Relaxed surfaces of RbDyO2 (P63/mmc)

Miller indices refer to the conventional cell with roughly a = 3.5 Å, c = 13.0 Å. A slab's termination, or an adsorbate's site, needn't be the most stable one. Unless it was free, the lattice is the bulk crystal's, which may come from another functional.

A (0001) slab (4 Dy, 8 O and 4 Rb atoms), relaxed in r2SCAN:
16
Lattice="3.4798 0 0 0 6.0271 0 0 0 28.9085" pbc="T T F"
Rb 1.74 0.877 8.258
O 0 1.942 10.013
O 1.74 5.106 10.141
Dy 1.74 3.055 11.123
Dy 0 0.006 11.286
O 0 3.99 12.311
O 1.74 1.066 12.381
Rb 0 2.04 14.417
Rb 1.74 5.053 14.492
O 0 4.079 16.527
O 1.74 0.976 16.597
Dy 1.74 3.02 17.623
Dy 0 0.041 17.786
O 0 2.092 18.767
O 1.74 4.956 18.896
Rb 0 3.89 20.65

A (10-10) slab (8 Dy, 16 O and 8 Rb atoms), relaxed in r2SCAN with the first 16 atoms held:
32
Lattice="3.4798 0 0 0 13.0085 0 0 0 28.9587" pbc="T T F"
Rb 1.74 3.252 11.968
O 1.74 7.645 11.968
O 1.74 11.868 11.968
Dy 0 0 12.973
Dy 0 6.504 12.973
O 1.74 1.14 13.977
O 1.74 5.364 13.977
Rb 1.74 9.756 13.977
Rb 0 3.252 14.982
O 0 7.645 14.982
O 0 11.868 14.982
Dy 1.74 0 15.986
Dy 1.74 6.504 15.986
O 0 1.14 16.991
O 0 5.364 16.991
Rb 0 9.756 16.991
Rb 1.74 9.756 7.884
O 0 7.751 9.114
O 0 11.761 9.114
Dy 1.74 6.65 10.043
Dy 1.74 12.862 10.043
O 0 1.054 10.973
O 0 5.45 10.973
Rb 0 9.756 11.017
Rb 1.74 3.252 17.942
O 1.74 7.558 17.986
O 1.74 11.954 17.986
Dy 0 0.146 18.915
Dy 0 6.358 18.915
O 1.74 1.247 19.844
O 1.74 5.257 19.844
Rb 0 3.252 21.075

A (0001) slab (8 Dy, 16 O and 8 Rb atoms), relaxed in r2SCAN with the first 18 atoms held:
32
Lattice="3.4798 0 0 0 6.0271 0 0 0 41.9169" pbc="T T F"
Rb 0 2.009 14.454
Rb 1.74 5.023 14.454
O 1.74 1.005 16.566
O 0 4.018 16.566
Dy 0 0 17.706
Dy 1.74 3.014 17.706
O 0 2.009 18.847
O 1.74 5.023 18.847
Rb 1.74 1.005 20.958
Rb 0 4.018 20.958
O 0 2.009 23.07
O 1.74 5.023 23.07
Dy 0 0 24.211
Dy 1.74 3.014 24.211
O 1.74 1.005 25.351
O 0 4.018 25.351
Rb 0 2.009 27.463
Rb 1.74 5.023 27.463
Rb 1.74 0.862 8.257
O 0 1.926 10.014
O 1.74 5.082 10.138
Dy 1.74 3.033 11.128
Dy 0 6.014 11.281
O 0 3.974 12.317
O 1.74 1.04 12.378
O 0 4.054 29.539
O 1.74 0.96 29.6
Dy 1.74 3.001 30.636
Dy 0 0.02 30.789
O 0 2.069 31.779
O 1.74 4.939 31.903
Rb 0 3.876 33.66
